Relaxed structures from a DFT study of interstitial C at the asymmetric 52.2° grain boundary (3 -4 0)/(2 -11 10) (Σ75) in bcc Mo

They can include metastable forms and reference structures, such as a clean host or a free molecule. Learned potentials proposed many of the starting structures, and made any amorphous part.

The boundary with its guests taken out again (Mo294), relaxed in r2SCAN:
294
Lattice="9.4523 0 -0.0005 -3.1508 15.7539 -0.0096 2.8024 -1.0461 31.3417" pbc="T T T"
Mo -1.575 7.877 0
Mo 1.575 7.875 0.005
Mo 4.724 7.859 -0.006
Mo 0.03 5.672 0.308
Mo 3.179 5.676 0.3
Mo 6.328 5.672 0.3
Mo 1.614 3.466 0.606
Mo 4.763 3.466 0.61
Mo 7.914 3.464 0.616
Mo 0.013 1.252 0.932
Mo 3.171 1.252 0.928
Mo 6.312 1.252 0.932
Mo -1.594 14.807 1.269
Mo 1.553 14.809 1.284
Mo 4.701 14.809 1.274
Mo -0.043 12.622 1.591
Mo 3.102 12.613 1.604
Mo 6.254 12.619 1.588
Mo -1.621 10.402 1.889
Mo 1.537 10.403 1.911
Mo 4.682 10.406 1.904
Mo 0.004 8.178 2.204
Mo 3.152 8.18 2.218
Mo 6.288 8.177 2.206
Mo 1.618 5.975 2.532
Mo 4.764 5.991 2.527
Mo 7.919 5.981 2.524
Mo 0.06 3.797 2.804
Mo 3.213 3.804 2.794
Mo 6.364 3.805 2.801
Mo 1.621 1.564 3.085
Mo 4.77 1.564 3.11
Mo 7.906 1.554 3.114
Mo -0.043 15.105 3.521
Mo 3.092 15.111 3.531
Mo 6.252 15.108 3.495
Mo -1.659 12.945 3.795
Mo 1.488 12.974 3.838
Mo 4.639 12.962 3.812
Mo 3.066 10.717 4.094
Mo 6.21 10.746 4.068
Mo -0.085 10.752 4.056
Mo 7.844 8.472 4.341
Mo 1.61 8.451 4.404
Mo 4.703 8.487 4.426
Mo 0.087 6.242 4.807
Mo 3.238 6.274 4.783
Mo 6.393 6.254 4.779
Mo 1.718 4.094 5.023
Mo 4.865 4.123 5.003
Mo 8.017 4.108 5.025
Mo 0.136 1.881 5.161
Mo 3.281 1.891 5.173
Mo 6.41 1.899 5.199
Mo -1.738 15.41 5.726
Mo 4.502 15.37 5.859
Mo 2.901 13.232 6.112
Mo -0.24 13.254 6.136
Mo 6.101 13.319 6.101
Mo 1.372 15.389 6.054
Mo 1.393 11.012 6.201
Mo 4.554 11.103 6.212
Mo 7.668 11.067 6.208
Mo -0.096 8.785 6.318
Mo 6.264 8.745 6.455
Mo 3.185 8.734 6.648
Mo 4.956 6.555 7.121
Mo 8.218 1.898 7.213
Mo 3.468 4.296 7.216
Mo 1.809 6.386 7.228
Mo 8.13 6.583 7.202
Mo 1.985 1.898 7.263
Mo 5.124 2.178 7.326
Mo 0.293 4.173 7.25
Mo 6.652 4.408 7.286
Mo 1.092 8.805 8.389
Mo 7.852 9.461 8.425
Mo 5.224 10.163 8.451
Mo 2.647 11.05 8.45
Mo -0.041 11.684 8.495
Mo 6.786 12.392 8.501
Mo 4.201 13.221 8.491
Mo 1.491 13.91 8.583
Mo -1.149 14.684 8.584
Mo 5.683 15.403 8.721
Mo 6.172 0.311 8.93
Mo 3.479 1.02 9.202
Mo 0.716 1.916 9.391
Mo 7.559 2.717 9.444
Mo 2.29 4.107 9.533
Mo 4.94 3.39 9.558
Mo 9.13 4.918 9.65
Mo 6.506 5.618 9.7
Mo 3.93 6.297 9.694
Mo 1.379 6.961 10.095
Mo 8.245 7.722 10.19
Mo 5.622 8.419 10.225
Mo 3.065 9.211 10.398
Mo 0.435 10.012 10.58
Mo 7.26 10.718 10.632
Mo 4.641 11.455 10.672
Mo 2.012 12.216 10.747
Mo -0.642 12.938 10.797
Mo 6.191 13.672 10.857
Mo 3.557 14.397 10.958
Mo 0.9 15.091 11.089
Mo 1.395 0.075 11.225
Mo 8.192 0.809 11.334
Mo 5.565 1.539 11.451
Mo 2.92 2.277 11.584
Mo 9.737 3.039 11.7
Mo 7.109 3.773 11.788
Mo 4.477 4.512 11.858
Mo 1.878 5.225 11.983
Mo 8.695 5.961 12.116
Mo 6.087 6.691 12.188
Mo 3.496 7.437 12.313
Mo 0.882 8.176 12.467
Mo 7.71 8.917 12.562
Mo 5.117 9.651 12.658
Mo 2.518 10.402 12.765
Mo -0.122 11.154 12.869
Mo 6.697 11.891 12.949
Mo 4.078 12.617 13.033
Mo 1.439 13.346 13.132
Mo -1.202 14.082 13.228
Mo 5.612 14.805 13.329
Mo 6.123 -0.224 13.438
Mo 3.491 0.51 13.552
Mo 10.297 1.239 13.66
Mo 7.66 1.972 13.767
Mo 5.035 2.709 13.875
Mo 2.413 3.446 13.979
Mo 9.234 4.182 14.087
Mo 6.606 4.916 14.193
Mo 4 5.655 14.292
Mo 1.387 6.39 14.413
Mo 8.215 7.126 14.523
Mo 5.602 7.868 14.629
Mo 2.999 8.61 14.74
Mo 0.377 9.352 14.85
Mo 7.202 10.09 14.957
Mo 4.587 10.829 15.057
Mo 1.966 11.566 15.16
Mo -0.666 12.3 15.26
Mo 6.155 13.032 15.361
Mo 3.522 13.763 15.46
Mo 0.887 14.492 15.564
Mo 7.702 15.221 15.66
Mo 8.215 0.196 15.777
Mo 5.581 0.925 15.881
Mo 2.948 1.656 15.98
Mo 9.768 2.388 16.081
Mo 7.136 3.123 16.182
Mo 4.515 3.859 16.284
Mo 1.9 4.598 16.385
Mo 8.725 5.336 16.491
Mo 6.103 6.078 16.602
Mo 3.5 6.82 16.712
Mo 0.887 7.562 16.818
Mo 7.715 8.299 16.928
Mo 5.102 9.034 17.049
Mo 2.496 9.772 17.148
Mo -0.132 10.507 17.254
Mo 6.689 11.242 17.362
Mo 4.068 11.979 17.467
Mo 1.442 12.717 17.574
Mo -1.195 13.45 17.681
Mo 5.611 14.178 17.79
Mo 2.979 14.913 17.903
Mo 3.49 -0.116 18.012
Mo 10.304 0.606 18.113
Mo 7.663 1.343 18.21
Mo 5.024 2.072 18.308
Mo 2.405 2.797 18.392
Mo 9.224 3.534 18.472
Mo 6.585 4.286 18.576
Mo 3.986 5.037 18.684
Mo 1.392 5.771 18.779
Mo 8.221 6.512 18.875
Mo 5.606 7.252 19.029
Mo 3.015 7.997 19.153
Mo 0.407 8.728 19.225
Mo 7.224 9.463 19.358
Mo 4.625 10.176 19.483
Mo 1.994 10.915 19.554
Mo -0.635 11.649 19.642
Mo 6.183 12.412 19.757
Mo 3.537 13.149 19.89
Mo 0.91 13.879 20.007
Mo 7.707 14.614 20.117
Mo 8.202 -0.403 20.252
Mo 5.545 0.292 20.383
Mo 2.912 1.016 20.484
Mo 9.744 1.75 20.545
Mo 7.09 2.472 20.594
Mo 4.461 3.234 20.67
Mo 1.842 3.971 20.709
Mo 8.667 4.676 20.761
Mo 6.038 5.477 20.943
Mo 3.481 6.27 21.116
Mo 0.857 6.966 21.152
Mo 7.723 7.728 21.247
Mo 5.172 8.392 21.647
Mo 2.596 9.07 21.642
Mo -0.028 9.771 21.691
Mo 6.812 10.582 21.808
Mo 4.162 11.299 21.783
Mo 1.543 11.972 21.897
Mo 8.386 12.773 21.95
Mo 5.623 13.668 22.139
Mo 2.93 14.377 22.412
Mo 3.419 -0.715 22.62
Mo 10.251 0.005 22.757
Mo 7.611 0.778 22.758
Mo 4.901 1.467 22.85
Mo 2.316 2.296 22.84
Mo 9.143 3.004 22.846
Mo 6.455 3.638 22.891
Mo 3.878 4.525 22.89
Mo 1.25 5.227 22.916
Mo 8.01 5.883 22.952
Mo 3.978 12.511 24.015
Mo 0.972 8.105 24.139
Mo 7.294 8.302 24.114
Mo 2.45 10.28 24.056
Mo 5.634 10.392 24.125
Mo 8.81 10.515 24.091
Mo 0.884 12.791 24.129
Mo 7.117 12.79 24.079
Mo 4.146 8.134 24.22
Mo 5.917 5.954 24.693
Mo 2.839 5.943 24.886
Mo 9.198 5.903 25.024
Mo 1.434 3.621 25.133
Mo 4.548 3.586 25.129
Mo 7.709 3.676 25.14
Mo 3.001 1.369 25.24
Mo 9.342 1.434 25.206
Mo 6.201 1.457 25.229
Mo 7.73 -0.7 25.288
Mo 4.6 -0.681 25.482
Mo 10.84 -0.721 25.616
Mo 2.692 12.79 26.143
Mo 5.821 12.798 26.168
Mo 8.966 12.808 26.18
Mo 1.085 10.58 26.316
Mo 4.237 10.565 26.338
Mo 7.385 10.594 26.319
Mo 9.015 8.446 26.534
Mo 2.709 8.434 26.562
Mo 5.864 8.414 26.559
Mo 4.399 6.202 26.915
Mo 7.492 6.237 26.937
Mo 1.258 6.216 27.001
Mo 6.036 3.971 27.247
Mo 2.892 3.943 27.273
Mo 9.187 3.936 27.285
Mo 4.463 1.726 27.529
Mo 7.614 1.715 27.503
Mo 10.761 1.744 27.546
Mo 2.85 -0.419 27.847
Mo 6.01 -0.422 27.81
Mo 9.145 -0.417 27.82
Mo 1.196 13.135 28.227
Mo 4.332 13.124 28.232
Mo 7.481 13.124 28.256
Mo 2.738 10.884 28.541
Mo 5.889 10.885 28.547
Mo 9.042 10.891 28.537
Mo 1.183 8.707 28.818
Mo 4.338 8.698 28.814
Mo 7.484 8.713 28.809
Mo 2.814 6.511 29.136
Mo 5.95 6.509 29.123
Mo 9.098 6.51 29.137
Mo 4.42 4.282 29.437
Mo 7.565 4.285 29.431
Mo 10.723 4.286 29.452
Mo 6 2.075 29.737
Mo 2.848 2.069 29.753
Mo 9.146 2.067 29.75
Mo 4.401 -0.121 30.067
Mo 7.549 -0.12 30.057
Mo 10.696 -0.119 30.073
Mo 2.79 13.437 30.409
Mo 5.931 13.436 30.413
Mo 9.089 13.437 30.409
Mo 1.188 11.225 30.725
Mo 4.339 11.222 30.731
Mo 7.488 11.222 30.735
Mo 2.775 9.016 31.041
Mo 5.923 9.012 31.041
Mo 9.072 9.017 31.034
